Relaxed structures: amorphous Ge47In19Se34

A learned potential made each cell by melting and quenching, and DFT then relaxed it at 0 K.

A cell of the glass, with its volume free (Ge46In18Se33), relaxed in r2SCAN+rVV10:
97
Lattice="13.5541 0 0 0 13.5541 0 0 0 13.5541" pbc="T T T"
In 7.425 7.424 0.161
Ge 0.158 9.816 0.439
Ge 2.564 3.663 0.531
Ge 1.466 7.73 0.844
Ge 7.904 9.953 0.879
Se 3.689 8.484 1.364
Ge 1.305 11.923 1.461
Se 10.333 2.435 1.606
Se 0.759 2.453 1.607
Se 10.321 8.144 1.676
Ge 8.892 12.157 1.79
In 4.455 1.136 2.028
In 12.263 4.687 2.007
Se 7.859 5.465 2.131
Se 4.118 4.376 2.316
Ge 12.191 9.488 2.353
Ge 3.238 10.601 2.682
Se 0.785 6.4 2.862
Ge 10.073 6.064 2.956
In 5.421 7.037 2.978
Ge 6.985 9.227 3.108
Ge 10.882 11.389 3.12
Ge 7.195 12.796 3.636
Se 12.358 13.231 3.735
Ge 5.477 10.98 3.921
Ge 9.88 3.048 4.07
Ge 2.574 4.917 4.232
Se 6.303 1.449 4.262
Se 2.904 13.542 4.384
Se 12.342 3.606 4.488
In 13.113 8.265 4.501
Se 1.839 9.815 4.706
In 1.422 2.442 4.946
Ge 10.525 0.789 5.043
Ge 8.509 8.944 4.986
Ge 9.555 6.8 5.268
Ge 10.106 10.709 5.33
Se 4.318 6.764 5.362
Ge 8.768 12.686 5.518
In 0.38 12.039 5.826
Ge 4.603 0.742 5.917
Se 7.913 5.361 6.369
Ge 11.724 6.998 6.448
Ge 5.239 10.532 6.36
Ge 12.013 4.534 6.73
Se 3.943 2.809 6.868
Ge 6.209 7.015 6.856
Ge 3.096 9.263 6.852
Se 0.455 0.929 7.01
Ge 7.247 9.201 7.037
Ge 11.87 10.751 7.058
Ge 11.636 1.058 7.262
Se 0.825 4.495 7.306
Se 7.941 2.106 7.511
Ge 5.414 12.621 7.585
Ge 7.79 13.25 7.695
Se 2.175 11.416 7.792
Ge 11.201 8.691 8.189
In 10.345 3 8.544
Ge 11.458 12.617 8.644
In 1.404 7.647 8.677
In 5.74 2.986 8.807
Se 4.746 6.616 8.751
Ge 8.793 8.675 8.95
Ge 9.208 12.647 9.582
In 0.215 4.161 9.849
In 11.221 5.431 9.876
Ge 8.697 6.313 9.934
Ge 4.651 12.317 9.939
Se 12.42 8.021 10.237
Ge 2.24 11.605 10.316
In 6.376 5.068 10.5
Ge 8.653 10.502 10.565
In 4.87 8.528 10.664
In 13.164 12.323 10.677
Se 4.966 1.043 10.802
Se 0.652 1.724 10.848
Se 2.207 5.632 10.773
Se 2.33 9.261 10.992
Ge 6.246 10.733 11.07
Se 10.265 2.553 11.484
Ge 8.821 0.576 11.565
Ge 12.338 9.982 11.845
Se 9.498 6.466 12.325
Se 5.245 6.561 12.434
In 2.794 1.501 12.49
Ge 9.927 10.174 12.634
Ge 6.577 0.913 12.825
Se 6.487 3.388 12.868
Se 12.674 5.115 12.914
In 12.564 2.182 13.035
Ge 1.48 5.65 13.029
Se 2.756 12.506 13.128
Ge 9.965 12.619 13.125
Se 12.33 13.066 13.262
Se 5.953 11.124 13.428
In 8.923 4.033 13.525

A cell of the glass, with its volume free (Ge48In20Se35), relaxed in r2SCAN+rVV10:
103
Lattice="13.8244 0 0 0 13.8244 0 0 0 13.8244" pbc="T T T"
Ge 11.017 8.398 0.111
Ge 4.887 13.723 0.117
Ge 2.656 9.511 0.214
In 0.531 6.287 0.312
Se 2.423 4.378 0.393
Se 9.223 9.996 0.435
Ge 0.122 11.893 0.714
Se 4.045 7.529 0.851
In 10.305 12.546 0.874
In 4.158 11.476 1.268
Ge 7.255 2.77 1.657
Ge 0.945 8.537 1.65
Ge 10.419 4.94 1.854
Se 6.124 4.901 1.96
In 6.937 7.915 2.089
Ge 12.424 8.971 2.083
Ge 5.577 1.057 2.174
Ge 0.146 1.79 2.193
Se 12.809 5.033 2.248
Se 6.68 11.073 2.283
Se 1.557 13.518 2.281
Se 12.212 11.31 2.506
Ge 10.094 0.553 2.872
Ge 2.704 7.44 2.911
Ge 9.307 2.934 2.953
Se 9.439 6.467 3.43
Ge 6.577 13.057 3.596
Ge 3.988 2.118 3.661
Ge 1.669 3.008 3.689
Ge 12.371 0.722 3.763
Ge 4.912 4.37 3.996
In 11.914 7.282 4.02
In 9.368 10.3 4.045
In 3.302 11.117 3.97
Ge 2.596 5.285 4.083
Se 4.25 8.587 4.379
Ge 0.441 12.951 4.506
Ge 8.789 13.379 4.677
Se 0.896 10.645 5.104
Ge 8.647 3.645 5.351
Ge 7.099 7.406 5.409
Se 5.155 12.607 5.543
Ge 4.124 0.969 5.797
Se 7.06 9.866 5.806
Ge 12.238 1.919 5.885
Ge 0.815 2.462 5.989
Ge 1.832 0.294 6.18
Se 8.026 1.429 6.234
Ge 6.089 4.303 6.169
In 12.859 5.973 6.2
Ge 1.712 5.794 6.345
Ge 10.976 3.974 6.392
Se 11.163 10.042 6.58
Se 9.257 6.85 6.825
In 3.373 7.764 6.814
In 10.029 12.411 6.879
Se 5.765 6.515 7.348
Se 12.127 0.04 7.401
Ge 2.36 3.672 7.429
Ge 4.758 2.605 7.667
Se 3.7 10.165 7.984
Ge 9.702 8.88 8.098
Ge 7.514 10.011 8.145
In 0.528 10.661 8.165
Se 12.863 7.607 8.278
Se 1.664 13.42 8.441
Se 10.76 3.36 8.731
Se 8.167 12.254 8.751
In 8.285 1.747 9.154
In 9.244 5.5 9.184
Ge 5.506 9.113 9.381
Ge 1.281 4.261 9.585
Ge 5.678 0.706 9.722
Se 7.01 4.282 9.739
In 3.922 12.446 9.76
Ge 13.45 6.037 9.931
Ge 10.591 7.625 10.047
Se 3.131 5.688 10.2
In 13.025 13.412 10.629
Se 11.222 10.847 10.762
Ge 10.15 0.658 10.879
Se 3.781 2.012 10.86
Se 8.147 7.945 11.005
Se 13.687 2.827 11.16
Se 5.674 10.711 11.334
In 11.622 4.835 11.559
In 8.547 10.568 11.605
Ge 0.321 7.524 11.734
Ge 11.991 8.815 11.728
Se 2.097 9.149 11.661
Se 2.061 12.546 11.736
In 4.862 7.774 11.795
Ge 6.75 4.705 12.148
Ge 6.518 0.515 12.171
In 4.136 4.365 12.195
Se 10.042 2.532 12.549
Se 8.651 13.135 12.459
Ge 2.894 0.706 12.752
Ge 7.617 2.618 13.038
Ge 7.747 6.773 13.176
In 0.907 2.272 13.533
Ge 10.129 6.075 13.509
Se 12.483 13.602 13.537

A cell of the glass, with its volume free (Ge46In18Se33), relaxed in r2SCAN+rVV10:
97
Lattice="13.6354 0 0 0 13.6354 0 0 0 13.6354" pbc="T T T"
Se 1.585 11.094 0.095
Ge 9.488 6.91 0.185
Ge 0.145 7.256 0.188
In 4.183 11.204 0.325
Ge 11.679 5.875 0.526
Ge 8.838 1.755 0.587
Ge 11.232 2.354 0.727
Ge 7.36 5.854 0.709
In 3.925 3.32 1.233
Ge 9.545 9.09 1.242
Ge 11.994 11.937 1.255
Ge 2.666 7.62 1.379
Ge 8.106 13.156 1.454
Se 2.452 1.154 1.72
Ge 7.838 3.672 1.774
Se 2.291 5.214 2.037
Ge 11.431 4.209 2.309
Se 5.974 6.967 2.335
Ge 13.167 8.853 2.312
In 7.089 9.423 2.27
Ge 0.462 11.304 2.429
Se 5.041 11.056 2.826
Ge 10.096 12.319 2.752
Ge 5.91 13.497 2.797
Se 5.956 3.083 3.144
Se 10.871 8.416 3.216
Ge 0.938 1.994 3.401
Se 9.394 4.406 3.551
Ge 13.31 4.11 3.813
Se 10.956 0.637 3.87
Ge 13.326 13.525 3.89
Se 1.017 8.317 4.093
In 5.903 5.451 4.67
Se 2.886 2.368 4.822
In 9.922 10.538 4.765
In 3.107 5.297 4.903
Se 7.665 9.125 4.911
Se 7.275 12.957 4.928
In 0.454 6.14 5.412
Se 12.111 3.042 5.72
In 5.956 10.863 5.924
Se 3.512 9.76 5.996
Ge 0.287 13.565 6.317
Se 11.706 7.029 6.445
In 7.389 1.409 6.498
In 10.171 4.863 6.519
Se 7.689 5.719 6.592
Ge 1.615 1.992 6.851
Se 5.407 2.998 7.088
Ge 11.053 11.04 7.238
Ge 0.186 3.903 7.31
In 1.869 11.622 7.341
Se 13.263 9.933 7.52
Se 4.281 13.09 7.548
Ge 11.699 13.426 7.453
Ge 9.806 1.48 7.611
Ge 3.266 6.266 7.899
Ge 3.682 1.672 8.2
Ge 4.181 8.781 8.162
Se 6.458 9.87 8.382
Ge 12.553 6.141 8.637
Se 1.207 7.328 8.817
Se 8.053 13.626 8.787
Ge 10.569 3.557 8.865
In 7.088 4.571 9.163
Ge 12.871 2.816 9.284
Ge 10.372 10.269 9.597
Ge 12.386 0.476 9.722
Se 2.856 10.246 9.658
In 5.093 11.714 9.729
Se 4.119 5.208 10.015
In 12.96 10.784 10.048
Ge 11.136 7.889 10.146
Ge 6.898 1.611 10.337
Se 0.842 12.939 10.268
Se 7.256 7.271 10.412
In 4.012 2.593 10.675
Ge 9.756 4.192 11.081
Ge 0.116 4.014 11.187
In 1.496 6.357 11.412
Ge 9.338 6.67 11.38
Ge 10.764 0.251 11.595
Ge 9.731 11.598 11.581
Ge 6.173 13.235 11.552
Ge 8.878 1.97 11.779
Se 12.585 8.822 12.117
Se 1.836 2.681 12.225
In 5.718 6.094 12.253
Ge 11.737 4.028 12.547
Se 3.589 7.589 12.663
Se 5.52 3.357 12.789
Ge 7.683 11.908 12.922
In 1.197 0.137 13
Se 4.389 0.035 13.088
Se 6.313 9.895 13.079
Ge 10.98 10.378 13.331
Ge 12.267 0.317 13.574

A cell of the glass, with its volume free (Ge48In20Se35), relaxed in r2SCAN+rVV10:
103
Lattice="13.8184 0 0 0 13.8184 0 0 0 13.8184" pbc="T T T"
In 11.535 11.181 0.071
In 6.711 8.268 0.537
Se 8.949 11.969 0.538
Se 4.889 0.153 0.62
In 4.845 6.282 0.761
Ge 3.922 2.295 0.94
Se 5.852 3.826 0.942
Se 12.086 8.661 0.951
Ge 13.331 12.909 1.12
Ge 12.308 3.286 1.194
In 0.998 8.251 1.335
Ge 0.608 4.423 1.736
Se 9.223 6.084 2.064
In 4.496 11.853 2.224
Ge 12.509 1.071 2.309
Se 8.837 2.067 2.343
Ge 10.478 4.05 2.639
Se 2.339 10.145 2.615
Ge 2.331 2.988 2.713
Ge 10.681 7.912 2.904
Ge 0.663 11.792 3.021
Ge 9.285 12.082 2.974
Ge 0.462 6.439 3.241
Se 7.101 8.893 3.203
Se 4.238 6.653 3.276
Ge 10.388 0.486 3.49
In 5.931 1.623 3.572
Ge 0.615 1.628 3.783
Ge 9.27 9.706 3.931
Se 12.555 10.815 4.029
Se 7.293 12.837 4.065
Ge 3.396 4.614 4.25
In 6.917 6.001 4.338
Ge 12.114 6.601 4.397
In 5.46 10.81 4.657
Ge 1.404 13.395 4.789
Ge 11.093 4.37 4.99
Se 3.756 13.707 5.203
Ge 1.7 5.906 5.334
Ge 13.121 2.96 5.356
Se 5.101 3.773 5.643
Ge 9.946 0.588 5.935
Se 2.72 10.2 5.994
Se 8.169 2.285 6.229
Ge 8.809 9.703 6.422
In 0.036 10.102 6.364
Ge 12.473 7.796 6.543
Ge 12.258 1.063 6.639
In 8.968 5.117 6.726
Se 5.541 7.225 6.695
In 2.886 7.693 6.835
In 8.66 12.305 6.798
Ge 13.759 12.864 6.752
Ge 0.618 4.341 6.866
Ge 6.344 9.496 6.903
In 3.985 1.789 7.172
Ge 10.799 9.186 7.799
Se 6.338 12.951 7.913
Ge 6.639 1.539 8.065
Ge 12.939 5.865 8.064
In 2.901 11.313 8.444
Se 1.584 13.593 8.364
Ge 2.099 3.197 8.503
In 6.021 5.186 8.587
Se 11.062 4.366 8.722
Ge 12.088 2.15 8.792
Ge 11.849 11.345 8.989
Se 5.12 10.008 9.073
Se 0.794 9.825 9.217
Ge 2.235 7.199 9.419
Se 9.683 12.565 9.446
Se 10.08 7.538 9.466
Se 3.317 4.941 9.713
Ge 10.291 1.018 10.023
Ge 8.095 2.12 10.015
Ge 0.343 2.389 10.151
Ge 13.729 6.657 10.227
Ge 8.228 4.595 10.471
In 7.976 9.158 10.541
Ge 4.047 8.417 10.647
In 6.809 12.032 10.805
In 0.603 11.823 10.93
Se 5.937 7.049 11.077
Se 3.366 12.331 11.109
Ge 11.719 7.794 11.289
Se 11.672 10.284 11.319
Ge 13.616 4.462 11.422
Ge 13.666 0.43 11.721
Se 6.945 1.075 11.91
In 5.86 3.798 11.934
Ge 11.294 0.984 12.251
Ge 3.472 10.256 12.287
Se 3.116 2.972 12.56
Ge 11.686 3.403 12.613
Se 9.415 4.271 12.726
Se 8.978 8.487 13.108
Se 1.196 10.135 13.056
Ge 1.455 4.668 13.244
Se 2.57 6.827 13.251
Ge 10.618 6.636 13.439
Se 1.166 0.33 13.733
In 9.02 0.809 13.673
Se 5.43 10.611 13.733

A cell of the glass, with its volume free (Ge46In18Se33), relaxed in r2SCAN+rVV10:
97
Lattice="13.5116 0 0 0 13.5116 0 0 0 13.5116" pbc="T T T"
In 12.965 0.716 0.02
Ge 10.834 6.469 0.121
Ge 2.457 8.118 0.239
Se 3.182 13.067 0.335
In 10.398 1.762 0.541
Se 8.344 3.51 0.579
Ge 6.174 6.182 0.567
Ge 8.451 13.369 0.649
Ge 3.95 3.127 0.712
Se 11.96 4.49 0.831
Ge 8.981 11.037 1.126
Ge 1.533 6.112 1.387
Ge 11.498 8.385 1.5
Ge 6.239 8.396 1.553
Se 3.953 9.125 1.761
Se 12.334 12.188 2.039
Se 6.662 0.413 2.204
Ge 3.097 1.298 2.185
Se 0.689 1.924 2.165
Ge 5.141 4.659 2.243
Ge 0.933 11.039 2.209
Ge 13.493 7.525 2.685
Ge 3.038 12.375 2.674
Se 8.816 6.22 3.111
In 10.879 4.642 3.187
Ge 3.17 5.722 3.178
Se 10.504 2.011 3.329
Ge 10.073 8.279 3.525
Ge 8.816 10.37 3.542
Ge 6.593 9.366 3.746
Ge 4.663 10.99 4.049
In 12.839 0.561 4.075
Ge 0.696 9.46 4.055
In 7.938 1.834 4.22
Ge 6.334 3.926 4.345
Se 12.744 6.059 4.536
In 2.271 3.951 4.961
Ge 3.828 7.229 5.014
Ge 2.931 9.472 5.045
Se 4.516 2.343 5.206
Ge 6.188 7.672 5.52
Ge 9.414 11.773 5.546
Se 13.507 2.737 5.679
Ge 11.157 7.793 5.691
Se 1.985 13.118 5.811
Ge 12.657 9.874 5.93
Ge 11.843 12.318 5.878
Ge 7.55 13.349 5.895
Ge 7.226 5.536 6.048
Ge 5.585 11.99 6.037
Se 9.88 2.828 6.582
In 9.882 5.565 6.861
Se 2.97 5.889 6.885
In 6.532 9.785 7.114
Ge 0.858 1.118 7.236
Se 9.295 10.012 7.289
Se 2.858 9.629 7.486
Ge 4.654 2.639 7.695
In 3.622 12.287 7.763
Ge 0.436 9.441 8.046
Se 12.443 5.014 8.122
In 5.536 5.219 8.162
Ge 12.473 13.302 8.154
Ge 7.728 0.071 8.31
Se 2.313 2.57 8.524
In 0.818 6.795 8.529
Ge 9.193 1.967 8.682
Se 5.469 0.705 9.03
Se 9.288 6.794 9.274
In 6.589 7.583 9.493
In 8.712 11.423 9.639
Ge 0.093 11.514 9.596
Ge 11.346 1.356 9.76
Se 6.289 10.235 9.812
Se 7.712 3.403 9.922
Ge 11.403 8.191 9.935
Se 2.347 12.25 10.103
In 11.953 4.08 10.586
Se 4.615 4.592 10.706
In 2.127 5.827 10.792
Ge 9.314 4.882 10.858
In 3.126 1.403 11.215
Se 10.445 13.025 11.171
Se 9.798 9.33 11.438
Se 3.413 8.191 11.549
Se 12.404 6.726 11.727
Ge 5.408 6.669 11.77
Se 0.55 2.845 11.973
Ge 12.549 11.941 11.968
Se 7.085 13.406 12.115
In 4.875 11.223 12.351
Ge 2.054 4.452 13.092
Ge 8.487 5.708 13.053
In 6.163 1.964 13.427
Se 7.278 9.787 13.426
Ge 11.062 10.311 13.403
Se 0.982 9.993 13.502

A cell of the glass, with its volume free (Ge48In20Se35), relaxed in r2SCAN+rVV10:
103
Lattice="13.7788 0 0 0 13.7788 0 0 0 13.7788" pbc="T T T"
Ge 1.839 0.844 0.092
In 7.776 2.023 0.176
Ge 13.725 5.698 0.286
In 10.552 11.103 0.289
Ge 10.3 7.427 0.551
Se 10.283 3.455 0.728
Se 6.291 4.355 0.915
Ge 2.304 6.105 0.906
Ge 12.676 7.833 0.895
Ge 13.389 1.364 0.96
Ge 6.645 11.712 1.011
Ge 6.631 9.259 1.221
Ge 3.116 13.133 1.578
Ge 3.483 4.058 1.714
Se 9.053 9.185 1.724
Ge 13.291 3.72 1.769
Ge 9.772 5.467 1.995
Ge 2.191 10.917 2.014
In 8.437 0.731 2.525
Se 10.573 12.728 2.552
Se 1.495 2.942 2.979
Ge 12.741 13.747 3.013
Ge 2.118 7.407 3.075
In 7.46 4.967 3.228
Ge 13.474 8.025 3.182
Se 5.074 2.175 3.265
Ge 11.662 4.702 3.344
Ge 6.721 12.657 3.321
Ge 5.824 8.899 3.511
Ge 3.436 9.425 3.549
Ge 0.309 11.649 3.577
Ge 4.472 13.65 3.559
Ge 12.474 9.912 4.313
Se 8.528 2.699 4.447
Ge 7.113 10.711 4.647
Se 12.835 6.252 4.741
In 9.743 9.918 4.699
Ge 10.876 3.085 5.012
Se 2.747 5.997 4.979
Se 9.513 7.253 4.986
In 6.813 6.93 5.05
Ge 11.677 0.71 5.185
In 0.7 3.99 5.528
Se 2.995 13.695 5.506
In 4.833 3.049 5.679
Ge 1.563 11.717 5.778
Ge 9.437 13.341 5.918
Ge 3.125 9.815 5.97
Se 13.256 9.328 6.559
Ge 5.513 10.494 6.551
Se 6.247 1.011 6.702
Se 13.478 1.169 6.705
Se 6.178 4.917 6.892
In 1.847 7.66 6.98
In 11.316 7.379 7.108
Se 10.334 11.273 7.05
Se 10.578 4.212 7.165
Se 2.759 2.947 7.32
In 8.042 2.988 7.4
Se 6.644 8.504 7.388
Se 9.618 0.858 8.037
In 0.212 12.555 7.969
In 4.077 0.518 8.103
Se 13.608 6.097 8.235
In 9.24 9.071 8.245
In 11.901 2.136 8.611
Se 5.398 11.836 8.639
Se 3.574 6.412 8.963
Ge 3.929 3.912 9.366
Ge 6.675 6.484 9.404
Se 1.826 0.371 9.571
Se 2.186 9.549 9.675
Se 12.088 12.347 9.778
Se 9.293 6.315 9.939
Ge 7.224 2.96 10.048
Ge 4.437 10.31 10.289
In 8.58 13.034 10.37
Se 5.765 1.011 10.476
Ge 13.66 6.771 10.544
Se 12.47 8.923 10.628
Se 8.323 9.951 10.705
Ge 2.341 7.379 10.84
Ge 6.259 8.603 10.8
In 13.284 2.706 11.015
Se 2.177 3.653 11.325
Se 6.007 4.728 11.298
Se 9.057 2.28 11.447
In 10.085 8.154 11.723
Ge 1.765 13.19 11.775
Ge 13.22 12.434 11.873
Ge 12.616 5.076 11.985
In 9.911 4.774 12.153
Ge 3.511 11.534 12.197
Se 12.125 0.781 12.691
Ge 5.384 1.354 12.868
Ge 7.413 5.754 13.08
Ge 5.926 7.834 13.115
In 13.225 9.944 13.087
Ge 3.348 7.708 13.169
Ge 3.315 2.721 13.337
Se 8.371 12.478 13.31
Ge 2.158 9.908 13.475
Ge 4.851 12.862 13.68
